Relaxed crystal structures

Sm2CuFeO6 (P21/c), relaxed in r2SCAN+U:
{"group": "P2_1/n", "cell": {"a": 5.349, "b": 5.573, "c": 7.639, "beta": 90.2}, "sites": [["Sm", "4e", 0.985, 0.0612, 0.2502], ["Cu", "2b", 0.5, 0, 0], ["Fe", "2c", 0, 0.5, 0], ["O", "4e", 0.0904, 0.4756, 0.249], ["O", "4e", 0.7041, 0.2984, 0.0471], ["O", "4e", 0.7009, 0.2947, 0.4519]]}

Lu2CuFeO6 (P21/c), relaxed in r2SCAN+U:
{"group": "P2_1/n", "cell": {"a": 5.149, "b": 5.735, "c": 7.291, "beta": 90.56}, "sites": [["Lu", "4e", 0.9777, 0.0876, 0.2479], ["Cu", "2b", 0.5, 0, 0], ["Fe", "2c", 0, 0.5, 0], ["O", "4e", 0.1232, 0.4566, 0.2467], ["O", "4e", 0.7036, 0.3348, 0.0555], ["O", "4e", 0.6861, 0.3143, 0.4396]]}

Lu2CuMnO6 (P21/c), relaxed in r2SCAN+U:
{"group": "P2_1/n", "cell": {"a": 5.195, "b": 5.639, "c": 7.219, "beta": 90.38}, "sites": [["Lu", "4e", 0.9806, 0.0806, 0.2497], ["Cu", "2b", 0.5, 0, 0], ["Mn", "2c", 0, 0.5, 0], ["O", "4e", 0.1179, 0.457, 0.2492], ["O", "4e", 0.6988, 0.3289, 0.0554], ["O", "4e", 0.6666, 0.2944, 0.4409]]}

Sr2AgCuO4 (C2/m), relaxed in r2SCAN+U:
{"group": "C2/m", "cell": {"a": 16.667, "b": 3.552, "c": 8.163, "beta": 90.45}, "sites": [["Sr", "4i", 0.3304, 0, 0.1224], ["Sr", "4i", 0.3297, 0, 0.6293], ["Cu", "4i", 0.0628, 0, 0.1207], ["Ag", "4i", 0.0606, 0, 0.626], ["O", "4i", 0.1788, 0, 0.1167], ["O", "4i", 0.1854, 0, 0.6302], ["O", "4i", 0.9461, 0, 0.1125], ["O", "4i", 0.9348, 0, 0.6433]]}

Sr3AgCu2O6 (Cmcm), relaxed in r2SCAN+U:
{"group": "Cmcm", "cell": {"a": 3.559, "b": 16.568, "c": 12.065}, "sites": [["Sr", "4c", 0, 0.3315, 0.25], ["Sr", "8f", 0, 0.33, 0.581], ["Ag", "4c", 0, 0.0617, 0.25], ["Cu", "8f", 0, 0.062, 0.5839], ["O", "4c", 0, 0.1867, 0.25], ["O", "8f", 0, 0.1786, 0.5805], ["O", "4c", 0, 0.937, 0.25], ["O", "8f", 0, 0.9448, 0.575]]}

Tm2CuFeO6 (P21/c), relaxed in r2SCAN+U:
{"group": "P2_1/n", "cell": {"a": 5.146, "b": 5.751, "c": 7.272, "beta": 90.66}, "sites": [["Tm", "4e", 0.9775, 0.0888, 0.248], ["Cu", "2b", 0.5, 0, 0], ["Fe", "2c", 0, 0.5, 0], ["O", "4e", 0.1218, 0.4575, 0.2467], ["O", "4e", 0.7038, 0.3354, 0.0545], ["O", "4e", 0.6861, 0.3141, 0.4402]]}

BaCuO2 (Cmcm), relaxed in r2SCANh:
{"group": "Cmcm", "cell": {"a": 3.945, "b": 16.602, "c": 4}, "sites": [["Ba", "4c", 0, 0.335, 0.25], ["Cu", "4c", 0, 0.0606, 0.25], ["O", "4c", 0, 0.1749, 0.25], ["O", "4c", 0, 0.9474, 0.25]]}

BaCuO2 (Cmcm), relaxed in r2SCAN+U:
{"group": "Cmcm", "cell": {"a": 5.895, "b": 9.254, "c": 4.755}, "sites": [["Ba", "4c", 0, 0.349, 0.25], ["Cu", "4a", 0, 0, 0], ["O", "8g", 0.2252, 0.0896, 0.25]]}

BaCuO2 (P3121), relaxed in r2SCAN+U:
{"group": "P3_121", "cell": {"a": 5.759, "c": 6.892}, "sites": [["Ba", "3b", 0.3488, 0, "5/6"], ["Cu", "3a", 0.3953, 0, "1/3"], ["O", "6c", 0.4493, 0.3096, 0.2062]]}
